Relaxed structures: Fm-3m Au(110) on R-3m KNdS2(10-14)

3 cells of Au(110) on 1 of KNdS2(10-14), with [001] along [1-210]; the film is strained by +1.5% and +0.2% in the plane and −1.1% along its normal. The learned potential PET-MAD placed the film on the substrate, for up to three pairs of terminations. DFT then relaxed up to 6 Å on each side of the interface, with the rest of the substrate held and the rest of the film rigid, and the same atoms of each slab alone.

The interface (Au24K6Nd6S12), relaxed in r2SCAN+rVV10:
48
Lattice="4.1721 0 0 0 8.7373 0 0 0 40.96" pbc="T T F"
S 0.002 1.05 6.637
K 2.09 7.376 6.695
Nd 2.086 2.894 6.895
S 0.001 4.919 6.935
S 2.085 3.065 9.706
K 4.171 0.676 9.82
Nd 4.17 5.086 9.806
S 2.082 7.044 9.964
S 0 5.183 12.74
K 2.086 2.761 12.897
Nd 2.086 7.129 12.897
S 0 0.339 13.054
S 2.086 7.175 15.754
Nd 0 0.384 15.911
K 0 4.753 15.911
S 2.086 2.331 16.068
S 4.169 0.466 18.775
Nd 2.083 2.419 18.937
K 2.083 6.769 18.887
S 4.168 4.346 19.153
S 2.08 2.479 21.793
S 2.079 6.364 21.887
K 4.165 0.059 22.005
Nd 4.166 4.456 22.056
Au 2.079 2.894 24.256
Au 2.079 5.946 24.289
Au 2.079 0.051 24.569
Au 4.165 4.414 25.494
Au 4.165 1.534 25.648
Au 4.165 7.322 25.677
Au 2.077 2.995 27.067
Au 2.077 5.861 27.073
Au 2.075 0.066 27.282
Au 4.161 4.435 28.531
Au 4.16 1.569 28.568
Au 4.16 7.305 28.575
Au 2.073 0.07 30.005
Au 2.073 2.983 30.005
Au 2.073 5.895 30.005
Au 4.157 1.527 31.392
Au 4.157 4.439 31.392
Au 4.157 7.351 31.392
Au 2.072 0.066 32.98
Au 2.072 2.978 32.98
Au 2.072 5.891 32.98
Au 4.161 1.521 34.202
Au 4.161 4.433 34.202
Au 4.161 7.346 34.202

The strained slab of Fm-3m Au(110) alone (Au24), relaxed in r2SCAN+rVV10:
24
Lattice="4.1721 0 0 0 8.7373 0 0 0 23.04" pbc="T T F"
Au 2.077 0.095 6.602
Au 2.077 3.005 6.602
Au 2.077 5.919 6.602
Au 4.162 1.55 7.823
Au 4.162 4.462 7.82
Au 4.162 7.375 7.82
Au 2.071 0.09 9.385
Au 2.071 3.003 9.385
Au 2.069 5.915 9.385
Au 4.155 1.545 10.765
Au 4.154 4.458 10.765
Au 4.154 7.37 10.765
Au 2.066 0.087 12.258
Au 2.066 3 12.258
Au 2.066 5.912 12.258
Au 4.15 1.544 13.645
Au 4.15 4.456 13.645
Au 4.15 7.369 13.645
Au 2.065 0.083 15.232
Au 2.065 2.995 15.232
Au 2.065 5.908 15.232
Au 4.154 1.538 16.455
Au 4.154 4.451 16.455
Au 4.154 7.363 16.455
